Relaxed surfaces of Te5MoO18 (P21)

Miller indices refer to the conventional cell with roughly a = 5.2 Å, b = 4.9 Å, c = 22.6 Å, beta = 89.5°. A slab's termination, or an adsorbate's site, needn't be the most stable one. Unless it was free, the lattice is the bulk crystal's, which may come from another functional.

A (001) slab (2 Mo, 36 O and 10 Te atoms), relaxed in r2SCAN+rVV10:
48
Lattice="4.8789 0 0 0 5.1942 0 0 0 37.3101" pbc="T T F"
O 3.047 4.85 7.261
O 0.442 3.582 8.012
Mo 3.93 4.33 8.587
O 4.261 0.599 9.738
O 3.007 3.136 9.739
O 0.857 2.328 11.015
O 1.536 4.912 10.999
Te 4.863 0.715 11.541
Te 2.425 3.297 11.534
O 3.288 1.675 12.054
O 3.995 4.279 12.055
O 0.686 0.864 13.316
O 1.726 3.46 13.314
O 3.297 0.037 14.59
O 3.995 2.633 14.589
Te 4.866 1.006 15.097
Te 2.425 3.603 15.093
O 1.555 1.977 15.603
O 0.857 4.574 15.602
O 4.172 1.152 16.876
O 3.119 3.75 16.874
O 1.555 0.329 18.149
O 0.857 2.926 18.149
Te 4.865 1.299 18.656
Te 2.426 3.896 18.654
O 3.296 2.269 19.161
O 3.994 4.866 19.162
O 0.679 1.444 20.436
O 1.733 4.042 20.434
O 3.296 0.621 21.708
O 3.995 3.217 21.708
Te 4.865 1.591 22.217
Te 2.426 4.188 22.214
O 1.555 2.561 22.721
O 0.857 5.157 22.721
O 4.166 1.734 23.996
O 3.126 4.33 23.994
O 1.556 0.916 25.255
O 0.848 3.519 25.256
Te 4.864 1.897 25.776
Te 2.423 4.479 25.769
O 3.975 0.283 26.311
O 3.296 2.866 26.295
O 0.567 2.058 27.571
O 1.821 4.595 27.572
Mo 1.49 0.864 28.723
O 2.882 1.612 29.298
O 0.607 0.344 30.049

A (001) slab (4 Mo, 72 O and 20 Te atoms), relaxed in r2SCAN+rVV10 with the first 54 atoms held:
96
Lattice="4.8789 0 0 0 5.1942 0 0 0 59.9277" pbc="T T F"
O 1.568 0.326 18.151
O 0.874 2.924 18.152
Te 0.002 1.299 18.656
Te 2.441 3.895 18.654
O 3.313 2.27 19.158
O 4.007 4.868 19.159
O 0.693 1.443 20.433
O 1.749 4.04 20.431
O 3.312 0.616 21.707
O 4.005 3.21 21.701
Te 0 1.587 22.211
Te 2.441 4.184 22.207
O 1.566 2.56 22.713
O 0.87 5.152 22.706
O 4.178 1.734 23.988
O 3.147 4.319 23.984
O 1.571 0.907 25.196
O 0.88 3.505 25.255
Te 0.016 1.884 25.758
Te 2.442 4.486 25.754
O 3.987 0.29 26.301
O 3.346 2.887 26.314
O 0.663 1.97 27.539
O 1.786 4.694 27.516
Mo 1.541 0.875 28.816
O 2.697 1.998 29.281
O 2.717 4.694 29.908
O 0.277 0.671 30.02
O 0.258 3.366 30.647
Mo 3.981 4.489 31.112
O 4.226 0.671 32.411
O 3.102 3.395 32.389
O 0.907 2.478 33.613
O 1.547 5.075 33.627
Te 0.003 0.878 34.174
Te 2.456 3.481 34.17
O 3.319 1.859 34.673
O 4.01 4.457 34.732
O 0.707 1.045 35.944
O 1.739 3.631 35.939
O 3.31 0.213 37.222
O 4.006 2.804 37.215
Te 0.002 1.181 37.721
Te 2.44 3.778 37.717
O 1.566 2.155 38.226
O 0.873 4.749 38.221
O 4.188 1.325 39.497
O 3.132 3.922 39.494
O 1.568 0.497 40.769
O 0.874 3.094 40.77
Te 0.002 1.469 41.274
Te 2.441 4.066 41.271
O 3.313 2.441 41.776
O 4.007 5.038 41.777
O 3.054 4.848 7.265
O 0.451 3.582 8.018
Mo 3.939 4.331 8.591
O 4.27 0.6 9.741
O 3.018 3.137 9.741
O 0.868 2.329 11.017
O 1.548 4.913 11.001
Te 4.874 0.716 11.542
Te 2.436 3.298 11.536
O 3.3 1.676 12.055
O 4.006 4.279 12.056
O 0.699 0.864 13.317
O 1.739 3.461 13.315
O 3.311 0.038 14.59
O 4.009 2.634 14.589
Te 0.001 1.008 15.097
Te 2.44 3.604 15.093
O 1.57 1.978 15.603
O 0.872 4.574 15.602
O 4.186 1.154 16.876
O 3.132 3.751 16.874
O 0.692 1.613 43.053
O 1.746 4.211 43.052
O 3.311 0.79 44.325
O 4.009 3.386 44.324
Te 0 1.76 44.834
Te 2.44 4.357 44.83
O 0.871 0.132 45.337
O 1.569 2.73 45.339
O 4.178 1.903 46.613
O 3.139 4.5 46.61
O 1.567 1.085 47.871
O 0.86 3.689 47.872
Te 4.876 2.067 48.391
Te 2.435 4.649 48.385
O 3.987 0.452 48.927
O 3.307 3.035 48.911
O 0.578 2.228 50.187
O 1.831 4.765 50.187
Mo 1.5 1.033 51.337
O 2.89 1.782 51.91
O 0.615 0.517 52.662
